Relaxed structures from a DFT study of MoO2Cl2 adsorbed on bare CoSi2(111), ending in a Si-Co-Si trilayer

They can include metastable forms and reference structures, such as a clean host or a free molecule. Learned potentials proposed many of the starting structures, and made any amorphous part.

A slab (Cl2Co27MoO2Si54), relaxed in r2SCAN+rVV10 with the first 27 atoms held:
86
Lattice="11.2586 0 0 -5.6293 9.7502 0 0 0 29" pbc="T T F"
Si 0 0 5
Si 3.753 0 5
Si 7.506 0 5
Si -1.876 3.25 5
Si 1.876 3.25 5
Si 5.629 3.25 5
Si -3.753 6.5 5
Si 0 6.5 5
Si 3.753 6.5 5
Co 0 2.167 5.766
Co 3.753 2.167 5.766
Co 7.506 2.167 5.766
Co -1.876 5.417 5.766
Co 1.876 5.417 5.766
Co 5.629 5.417 5.766
Co -3.753 8.667 5.766
Co 0 8.667 5.766
Co 3.753 8.667 5.766
Si 1.876 1.083 6.532
Si 5.629 1.083 6.532
Si 9.382 1.083 6.532
Si 0 4.333 6.532
Si 3.753 4.333 6.532
Si 7.506 4.333 6.532
Si -1.876 7.583 6.532
Si 1.876 7.583 6.532
Si 5.629 7.583 6.532
Si 0.014 2.137 8.047
Si 3.76 2.162 8.03
Si 7.491 2.155 8.048
Si -1.894 5.439 8.047
Si 1.913 5.434 8.04
Si 5.619 5.424 8.029
Si -3.763 8.66 8.028
Si 0.002 8.67 8.029
Si 3.757 8.652 8.03
Co 0.015 4.338 8.794
Co -1.879 7.612 8.85
Co 5.623 7.577 8.827
Co 1.903 1.062 8.852
Co 5.622 1.074 8.885
Co 9.371 1.062 8.871
Co 3.774 4.322 8.851
Co 7.481 4.329 8.867
Co 1.881 7.602 8.852
Si -1.867 3.258 9.487
Si 1.881 3.246 9.597
Si 0.001 6.502 9.597
Si 3.75 6.494 9.645
Si 7.498 6.509 9.628
Si 5.637 9.733 9.63
Si 5.625 3.253 9.698
Si -1.88 9.743 9.703
Si 1.881 9.74 9.699
Si 1.889 1.027 11.125
Si 5.663 1.099 11.074
Si 0.005 4.33 11.078
Si 3.76 4.32 11.128
Si -1.913 7.613 11.122
Si 1.874 7.587 11.128
Si 5.628 7.576 11.104
Si 9.342 1.013 11.179
Si 7.434 4.322 11.173
Co 9.383 3.243 11.744
Co 1.838 3.241 11.886
Co -3.75 6.5 11.926
Co -0.024 6.463 11.886
Co 3.729 6.48 11.939
Co -5.622 9.742 11.927
Co 3.835 0.042 12.127
Co 5.613 3.217 12.098
Co 1.842 9.744 12.099
Si -0.018 2.166 12.484
Si -1.883 5.392 12.482
Si 1.855 5.401 12.538
Si 5.624 5.506 12.595
Si 3.83 8.61 12.596
Si -3.765 8.654 12.593
Si 7.678 2.263 12.716
Si 3.464 2.263 12.833
Si -0.061 8.357 12.841
Mo 5.59 1.054 13.604
O 4.679 2.871 13.812
O 1.078 9.106 13.813
Cl 7.737 2.297 14.866
Cl 4.684 0.531 15.695

A slab (Cl2Co27MoO2Si54), relaxed in r2SCAN+rVV10 with the first 27 atoms held:
86
Lattice="11.2586 0 0 -5.6293 9.7502 0 0 0 29" pbc="T T F"
Si 0 0 5
Si 3.753 0 5
Si 7.506 0 5
Si -1.876 3.25 5
Si 1.876 3.25 5
Si 5.629 3.25 5
Si -3.753 6.5 5
Si 0 6.5 5
Si 3.753 6.5 5
Co 0 2.167 5.766
Co 3.753 2.167 5.766
Co 7.506 2.167 5.766
Co -1.876 5.417 5.766
Co 1.876 5.417 5.766
Co 5.629 5.417 5.766
Co -3.753 8.667 5.766
Co 0 8.667 5.766
Co 3.753 8.667 5.766
Si 1.876 1.083 6.532
Si 5.629 1.083 6.532
Si 9.382 1.083 6.532
Si 0 4.333 6.532
Si 3.753 4.333 6.532
Si 7.506 4.333 6.532
Si -1.876 7.583 6.532
Si 1.876 7.583 6.532
Si 5.629 7.583 6.532
Si 0.02 2.168 8.042
Si 3.755 2.159 8.041
Si 7.508 2.154 8.042
Si -1.875 5.428 8.043
Si 5.628 5.427 8.037
Si 3.756 8.643 8.041
Si -3.755 8.667 8.034
Si -0.002 8.66 8.042
Si 1.895 5.414 8.053
Co 1.881 1.081 8.836
Co 9.404 1.062 8.838
Co 3.766 4.33 8.843
Co 7.503 4.333 8.834
Co -1.881 7.586 8.834
Co 5.629 7.583 8.834
Co 5.636 1.077 8.853
Co 0.013 4.344 8.862
Co 1.877 7.57 8.861
Si 9.38 3.245 9.492
Si 1.892 3.249 9.604
Si 5.632 3.247 9.627
Si -3.751 6.498 9.605
Si -0.01 6.511 9.65
Si 3.76 6.492 9.627
Si -5.604 9.735 9.638
Si -1.873 9.747 9.623
Si 1.885 9.743 9.557
Si 9.438 1.045 11.128
Si 1.904 1.081 11.121
Si 5.629 1.093 11.139
Si 3.791 4.314 11.135
Si 7.486 4.325 11.121
Si -1.921 7.592 11.112
Si 5.648 7.556 11.119
Si 0.033 4.409 11.179
Si 1.851 7.541 11.167
Co -1.837 3.233 11.734
Co 1.916 9.732 11.814
Co 3.763 0 11.92
Co 5.641 3.24 11.944
Co 1.888 3.282 11.886
Co 3.729 6.475 11.92
Co 7.513 6.47 11.896
Co -5.583 9.728 11.949
Co -0.061 6.569 12.029
Si 7.55 2.176 12.434
Si 0.04 2.154 12.493
Si 3.827 8.626 12.504
Si 3.739 2.159 12.576
Si -1.949 5.315 12.624
Si 5.633 5.433 12.587
Si -3.722 8.631 12.598
Si -0.005 8.749 12.575
Si 1.917 5.391 12.74
O -1.457 5.047 14.238
Mo -0.159 6.393 14.29
O 1.473 5.511 14.402
Cl 1.044 8.731 14.554
Cl -1.668 7.632 15.553

A slab (Cl2Co27MoO2Si54), relaxed in r2SCAN+rVV10 with the first 27 atoms held:
86
Lattice="11.2586 0 0 -5.6293 9.7502 0 0 0 29" pbc="T T F"
Si 0 0 5
Si 3.753 0 5
Si 7.506 0 5
Si -1.876 3.25 5
Si 1.876 3.25 5
Si 5.629 3.25 5
Si -3.753 6.5 5
Si 0 6.5 5
Si 3.753 6.5 5
Co 0 2.167 5.766
Co 3.753 2.167 5.766
Co 7.506 2.167 5.766
Co -1.876 5.417 5.766
Co 1.876 5.417 5.766
Co 5.629 5.417 5.766
Co -3.753 8.667 5.766
Co 0 8.667 5.766
Co 3.753 8.667 5.766
Si 1.876 1.083 6.532
Si 5.629 1.083 6.532
Si 9.382 1.083 6.532
Si 0 4.333 6.532
Si 3.753 4.333 6.532
Si 7.506 4.333 6.532
Si -1.876 7.583 6.532
Si 1.876 7.583 6.532
Si 5.629 7.583 6.532
Si 0.011 2.168 8.043
Si 3.762 2.158 8.037
Si 7.505 2.175 8.039
Si -1.864 5.41 8.043
Si 1.882 5.409 8.043
Si 5.616 5.399 8.037
Si -3.748 8.684 8.039
Si -0.004 8.667 8.039
Si 3.765 8.664 8.043
Co 5.637 1.076 8.834
Co 9.389 1.087 8.845
Co 7.505 4.344 8.827
Co -1.884 7.587 8.832
Co 1.887 7.584 8.845
Co 5.643 7.567 8.824
Co 1.889 1.101 8.868
Co 0.025 4.322 8.889
Co 3.736 4.31 8.855
Si 0 6.512 9.528
Si -5.621 9.738 9.543
Si 3.762 0.003 9.625
Si 7.511 0 9.623
Si 5.635 3.244 9.595
Si 9.374 3.254 9.585
Si -3.746 6.498 9.63
Si 3.76 6.486 9.566
Si 1.883 3.241 9.714
Si 5.678 1.063 11.105
Si 9.351 1.077 11.134
Si 3.759 4.288 11.139
Si 7.51 4.348 11.111
Si -1.894 7.614 11.117
Si 1.887 7.595 11.148
Si 5.644 7.563 11.11
Si 1.898 1.088 11.16
Si 0.048 4.291 11.202
Co -0.015 6.505 11.78
Co 3.765 6.467 11.836
Co 5.622 9.738 11.796
Co 3.762 0.032 11.934
Co 5.646 3.242 11.877
Co 9.375 3.26 11.862
Co -3.754 6.514 11.943
Co 1.891 9.737 11.944
Co 1.908 3.227 12.125
Si -1.886 5.43 12.496
Si 5.642 5.403 12.539
Si 3.775 8.639 12.512
Si -3.75 8.678 12.535
Si -0.016 8.665 12.522
Si -0.091 2.13 12.555
Si 7.5 2.174 12.552
Si 1.854 5.495 12.559
Si 3.919 2.122 12.669
O 2.965 2.96 13.791
Mo 1.21 2.552 14.584
Cl 1.679 5.495 14.688
O 1.498 0.941 14.884
Cl -0.23 3.247 16.198

A slab (Cl2Co27MoO2Si54), relaxed in rev-vdW-DF2 with the first 27 atoms held:
86
Lattice="11.3464 0 0 -5.6732 9.8263 0 0 0 29.2262" pbc="T T F"
Si 0 0 5.039
Si 3.782 0 5.039
Si 7.564 0 5.039
Si -1.891 3.275 5.039
Si 1.891 3.275 5.039
Si 5.673 3.275 5.039
Si -3.782 6.551 5.039
Si 0 6.551 5.039
Si 3.782 6.551 5.039
Co 0 2.184 5.811
Co 3.782 2.184 5.811
Co 7.565 2.184 5.811
Co -1.891 5.459 5.811
Co 1.891 5.459 5.811
Co 5.673 5.459 5.811
Co -3.782 8.735 5.811
Co 0 8.735 5.811
Co 3.782 8.735 5.811
Si 1.891 1.091 6.583
Si 5.673 1.091 6.583
Si 9.455 1.091 6.583
Si 0 4.367 6.583
Si 3.782 4.367 6.583
Si 7.564 4.367 6.583
Si -1.891 7.642 6.583
Si 1.891 7.642 6.583
Si 5.673 7.642 6.583
Si 0.008 2.161 8.109
Si 3.79 2.181 8.094
Si 7.556 2.176 8.111
Si -1.906 5.473 8.11
Si 1.923 5.474 8.103
Si 5.667 5.465 8.09
Si -3.792 8.727 8.09
Si 0.004 8.739 8.094
Si 3.788 8.722 8.089
Co 1.916 1.073 8.92
Co 9.445 1.069 8.933
Co 0.014 4.372 8.87
Co 3.805 4.356 8.926
Co 7.541 4.363 8.931
Co 5.668 7.636 8.899
Co -1.893 7.67 8.917
Co 1.897 7.662 8.926
Co 5.668 1.085 8.96
Si -1.885 3.277 9.628
Si 1.896 3.272 9.689
Si 3.78 6.545 9.734
Si 0.001 6.552 9.688
Si 7.559 6.556 9.712
Si 5.679 9.812 9.713
Si 5.676 3.282 9.789
Si -1.893 9.821 9.789
Si 1.902 9.82 9.79
Si 1.904 1.038 11.208
Si 5.715 1.113 11.175
Si 0.011 4.367 11.174
Si 3.802 4.353 11.226
Si 5.678 7.639 11.196
Si -1.926 7.673 11.205
Si 1.894 7.657 11.226
Si 9.426 1.044 11.255
Si 7.514 4.357 11.252
Co -1.872 3.282 11.907
Co 0.014 0 12.029
Co 1.868 3.266 11.996
Co -0.018 6.529 11.995
Co 3.764 6.535 12.045
Co -3.769 6.556 12.028
Co 3.863 0.043 12.214
Co 7.554 0.008 12.196
Co 5.679 3.258 12.196
Si -0.013 2.191 12.653
Si -1.889 5.44 12.651
Si 1.872 5.447 12.669
Si 5.68 5.555 12.725
Si -3.786 8.728 12.723
Si 3.869 8.687 12.725
Si 7.759 2.294 12.867
Si 3.481 2.255 12.989
Si -0.089 8.428 12.994
Mo 5.664 1.08 13.71
O 4.733 2.903 13.918
O 1.104 9.188 13.918
Cl 7.734 2.276 15.049
Cl 4.683 0.513 15.773

A slab (Cl2Co27MoO2Si54), relaxed in vdW-DF2 with the first 27 atoms held:
86
Lattice="11.6053 0 0 -5.8027 10.0505 0 0 0 29.8932" pbc="T T F"
Si 0 0 5.154
Si 3.869 0 5.154
Si 7.737 0 5.154
Si -1.934 3.35 5.154
Si 1.934 3.35 5.154
Si 5.802 3.35 5.154
Si -3.869 6.7 5.154
Si 0 6.7 5.154
Si 3.869 6.7 5.154
Co 0 2.234 5.944
Co 3.869 2.234 5.944
Co 7.737 2.234 5.944
Co -1.934 5.584 5.944
Co 1.934 5.584 5.944
Co 5.802 5.584 5.944
Co -3.869 8.934 5.944
Co 0 8.934 5.944
Co 3.869 8.934 5.944
Si 1.934 1.116 6.733
Si 5.802 1.116 6.733
Si 9.671 1.116 6.733
Si 0 4.466 6.733
Si 3.869 4.466 6.733
Si 7.737 4.466 6.733
Si -1.934 7.817 6.733
Si 1.934 7.817 6.733
Si 5.802 7.817 6.733
Si 0.011 2.219 8.291
Si 3.875 2.233 8.269
Si 7.737 2.228 8.289
Si -1.939 5.593 8.291
Si 1.962 5.594 8.277
Si 5.795 5.586 8.265
Si -3.883 8.923 8.266
Si 0.008 8.934 8.268
Si 3.873 8.918 8.265
Co 1.963 1.096 9.127
Co 9.664 1.093 9.133
Co 0.018 4.472 9.095
Co 3.887 4.455 9.135
Co 7.717 4.463 9.131
Co -1.933 7.845 9.125
Co 1.939 7.831 9.135
Co 5.793 7.805 9.108
Co 5.8 1.11 9.177
Si -1.93 3.349 9.896
Si -3.871 6.705 9.949
Si 1.942 3.343 9.965
Si 5.812 3.362 10.048
Si 0.001 6.702 9.964
Si 3.862 6.691 9.989
Si -5.795 10.037 9.95
Si 1.952 10.045 10.048
Si -1.934 10.044 10.057
Si 5.835 1.13 11.442
Si 1.957 1.058 11.466
Si 9.652 1.068 11.512
Si 0.014 4.466 11.461
Si 3.885 4.455 11.491
Si 7.693 4.462 11.51
Si 1.938 7.824 11.492
Si 5.809 7.812 11.463
Si -1.966 7.853 11.463
Co -1.914 3.356 12.23
Co 0.026 0.004 12.31
Co 1.922 3.336 12.332
Co -3.845 6.711 12.31
Co -0.017 6.687 12.332
Co 3.848 6.682 12.351
Co 3.946 0.038 12.53
Co 5.827 3.378 12.467
Co 1.972 10.049 12.466
Si -0.025 2.239 12.997
Si -1.942 5.554 12.996
Si 1.916 5.574 13.005
Si -3.871 8.928 13.05
Si 5.824 5.713 13.057
Si 3.99 8.883 13.054
Si 7.959 2.358 13.246
Si 3.464 2.262 13.487
Si -0.174 8.56 13.488
Mo 5.818 1.12 13.996
O 4.82 2.958 14.213
O 1.107 9.386 14.213
Cl 7.96 2.353 15.465
Cl 4.8 0.533 16.131
